Relaxed structures: Fm-3m Al(110) on Ia-3 Gd2O3(110)

8 cells of Al(110) on 1 of Gd2O3(110), with [1-12] along [1-1-1]; the film is strained by −4.8% and −4.8% in the plane and +5.5% along its normal. The learned potential PET-MAD placed the film on the substrate, for up to three pairs of terminations. DFT then relaxed up to 6 Å on each side of the interface, with the rest of the substrate held and the rest of the film rigid, and the same atoms of each slab alone.

The strained slab of Fm-3m Al(110) alone (Al72), relaxed in r2SCAN+rVV10:
72
Lattice="9.281 0 0 -3.0936 8.7502 0 0 0 25.6" pbc="T T F"
Al 3.781 2.024 6.789
Al 8.417 2.027 6.789
Al 0.683 4.214 6.789
Al 5.328 4.211 6.789
Al 2.23 6.402 6.789
Al 6.875 6.399 6.789
Al -0.86 8.586 6.789
Al 3.777 8.589 6.789
Al 1.459 2.025 8.243
Al 6.099 2.025 8.249
Al 3.006 4.213 8.243
Al 7.646 4.213 8.249
Al -0.088 6.4 8.249
Al 4.553 6.4 8.243
Al 1.459 8.588 8.249
Al 6.099 8.588 8.243
Al 3.778 2.027 9.769
Al 8.421 2.025 9.769
Al 0.687 4.212 9.769
Al 5.325 4.214 9.769
Al 2.234 6.4 9.769
Al 6.872 6.402 9.769
Al -0.862 8.589 9.769
Al 3.781 8.588 9.769
Al 1.46 2.026 11.281
Al 6.1 2.026 11.279
Al 3.007 4.214 11.281
Al 7.647 4.214 11.279
Al -0.087 6.402 11.279
Al 4.553 6.402 11.281
Al 1.46 8.589 11.279
Al 6.1 8.589 11.281
Al 3.781 2.027 12.8
Al 8.421 2.027 12.8
Al 0.687 4.215 12.8
Al 5.327 4.215 12.8
Al 2.234 6.403 12.8
Al 6.874 6.403 12.8
Al -0.86 8.59 12.8
Al 3.781 8.59 12.8
Al 1.459 2.027 14.287
Al 6.1 2.027 14.287
Al 3.006 4.215 14.287
Al 7.646 4.215 14.287
Al -0.088 6.403 14.287
Al 4.553 6.403 14.287
Al 1.459 8.59 14.287
Al 6.099 8.59 14.287
Al 3.78 2.025 15.765
Al 8.421 2.025 15.765
Al 0.686 4.213 15.765
Al 5.327 4.213 15.765
Al 2.233 6.4 15.765
Al 6.874 6.4 15.765
Al -0.86 8.588 15.765
Al 3.78 8.588 15.765
Al 1.459 2.022 17.272
Al 6.099 2.022 17.272
Al 3.006 4.21 17.272
Al 7.646 4.21 17.272
Al -0.088 6.397 17.272
Al 4.553 6.397 17.272
Al 1.459 8.585 17.272
Al 6.1 8.585 17.272
Al 3.778 2.023 18.737
Al 8.418 2.023 18.737
Al 0.684 4.21 18.737
Al 5.325 4.21 18.737
Al 2.231 6.398 18.737
Al 6.872 6.398 18.737
Al -0.862 8.585 18.737
Al 3.778 8.585 18.737

The interface (Al72Gd40O60), relaxed in r2SCAN+rVV10:
172
Lattice="9.281 0 0 -3.0936 8.7502 0 0 0 44.8" pbc="T T F"
O 0.876 4.303 6.992
O 3.855 2.333 7.057
Gd 4.344 0.209 7.191
O 6.716 5.975 7.223
O 2.48 7.079 7.271
Gd 1.564 2.264 7.366
Gd 4.66 6.597 7.381
Gd -1.237 4.229 7.527
O 2.286 0.023 7.592
O -0.645 2.017 7.563
Gd 1.751 5.41 8.685
O 5.312 7.934 8.899
O 5.322 0.85 8.973
O 4.087 5.288 8.962
Gd -1.749 7.345 8.975
Gd 4.469 3.035 9.066
O 6.683 3.417 9.197
O -0.466 5.474 9.21
Gd 7.563 1.28 9.297
O 2.132 3.162 9.266
O -0.739 8.64 10.61
O 2.097 6.539 10.69
Gd 4.433 6.73 10.735
O -0.471 2.337 10.867
Gd -1.538 4.38 10.949
Gd 4.632 0 10.96
O 6.663 6.421 11.009
Gd 1.75 2.035 11.175
O 4.095 2.215 11.184
O 6.93 0.077 11.267
Gd -1.353 7.519 12.549
O 6.676 3.268 12.62
O 4.104 5.64 12.633
O -0.489 5.319 12.715
Gd 7.928 1.368 12.786
Gd 1.741 5.743 12.786
O 2.084 3.5 12.858
O 0.856 7.937 12.94
O 0.856 0.821 12.952
Gd 4.447 3.418 13.024
Gd 7.54 4.512 14.443
O 3.95 8.743 14.361
O -2.355 6.801 14.456
O 3.833 1.873 14.586
Gd 1.547 2.188 14.681
Gd 4.641 6.563 14.681
O -0.739 2.502 14.775
O 2.355 6.324 14.906
Gd 1.741 8.613 14.918
O 5.331 4.383 15
Gd 7.928 0.957 16.338
O 2.238 3.554 16.409
O -0.856 5.189 16.422
O 1.01 0.875 16.503
Gd 4.447 3.007 16.575
Gd -1.741 7.382 16.575
O 0.489 7.807 16.647
O 5.699 1.107 16.741
O 5.177 7.485 16.729
Gd 1.353 5.606 16.813
O 8.271 2.14 18.245
Gd 1.353 2.325 18.232
O 5.448 4.3 18.15
O 2.605 6.7 18.375
Gd 4.641 0 18.47
Gd -1.547 4.375 18.47
O 3.582 2.05 18.564
Gd 4.835 6.426 18.707
O -2.083 6.61 18.695
O 0.739 4.45 18.789
Gd 4.838 3.137 20.111
O 1.008 1.267 20.203
O 0.5 7.652 20.215
O 5.697 0.936 20.296
Gd 7.924 1.356 20.327
Gd 1.752 5.75 20.363
O 7.039 3.56 20.502
O 3.957 5.183 20.542
O 5.175 7.861 20.464
Gd -1.743 7.804 20.586
O 3.825 2.393 21.995
O 0.846 4.423 21.982
Gd 4.462 0.128 22.051
O 6.94 6.29 22.182
Gd 1.543 2.203 22.28
Gd 4.643 6.517 22.316
O 2.385 6.894 22.326
O 8.562 1.97 22.403
O 2.249 0.028 22.546
Gd -1.375 4.246 22.499
Gd 1.655 5.445 23.903
Gd 4.46 3.037 24.041
O 5.388 0.861 24.071
O 3.991 5.253 24.126
Gd -1.668 7.469 24.092
O 5.329 7.759 24.12
Gd 7.634 1.127 24.189
O 2.126 3.209 24.233
O 6.718 3.338 24.177
O -0.612 5.452 24.276
Al 5.227 0.831 25.964
Al 2.111 3.108 26.046
Al 3.906 5.353 26.01
Al 5.272 7.569 26.035
Al 6.818 3.304 26.055
Al -0.769 5.308 26.103
Al 0.658 0.97 26.272
Al 0.683 7.512 26.292
Al 7.52 1.017 27.441
Al 4.512 3.133 27.399
Al 1.544 5.281 27.473
Al 6.101 5.374 27.518
Al -1.674 7.495 27.51
Al 3.044 7.507 27.529
Al 3 0.993 27.561
Al -0.144 3.176 27.563
Al 0.643 0.974 29.085
Al 5.305 0.975 29.07
Al 2.225 3.154 29.092
Al 6.816 3.172 29.071
Al -0.869 5.34 29.101
Al 3.799 5.312 29.073
Al 0.685 7.512 29.088
Al 5.305 7.54 29.081
Al 2.986 0.958 30.593
Al 7.618 0.969 30.598
Al 4.534 3.144 30.612
Al -0.109 3.153 30.607
Al 1.449 5.33 30.602
Al 6.085 5.346 30.62
Al -1.657 7.528 30.598
Al 2.99 7.525 30.596
Al 0.667 0.963 32.137
Al 5.307 0.963 32.137
Al 2.213 3.151 32.137
Al 6.854 3.151 32.137
Al -0.88 5.338 32.137
Al 3.76 5.338 32.137
Al 0.667 7.526 32.137
Al 5.307 7.526 32.137
Al 2.986 0.963 33.625
Al 7.626 0.963 33.625
Al -0.108 3.151 33.625
Al 4.533 3.151 33.625
Al 1.439 5.339 33.625
Al 6.079 5.339 33.625
Al -1.655 7.526 33.625
Al 2.986 7.526 33.625
Al 0.666 0.961 35.103
Al 5.307 0.961 35.103
Al 2.213 3.149 35.103
Al 6.854 3.149 35.103
Al -0.881 5.336 35.103
Al 3.76 5.336 35.103
Al 0.666 7.524 35.103
Al 5.307 7.524 35.103
Al 2.986 0.958 36.61
Al 7.626 0.958 36.61
Al -0.108 3.146 36.61
Al 4.532 3.146 36.61
Al 1.439 5.333 36.61
Al 6.079 5.333 36.61
Al -1.655 7.521 36.61
Al 2.986 7.521 36.61
Al 0.664 0.958 38.075
Al 5.305 0.958 38.075
Al 2.211 3.146 38.075
Al 6.851 3.146 38.075
Al -0.883 5.333 38.075
Al 3.758 5.333 38.075
Al 0.664 7.521 38.075
Al 5.305 7.521 38.075
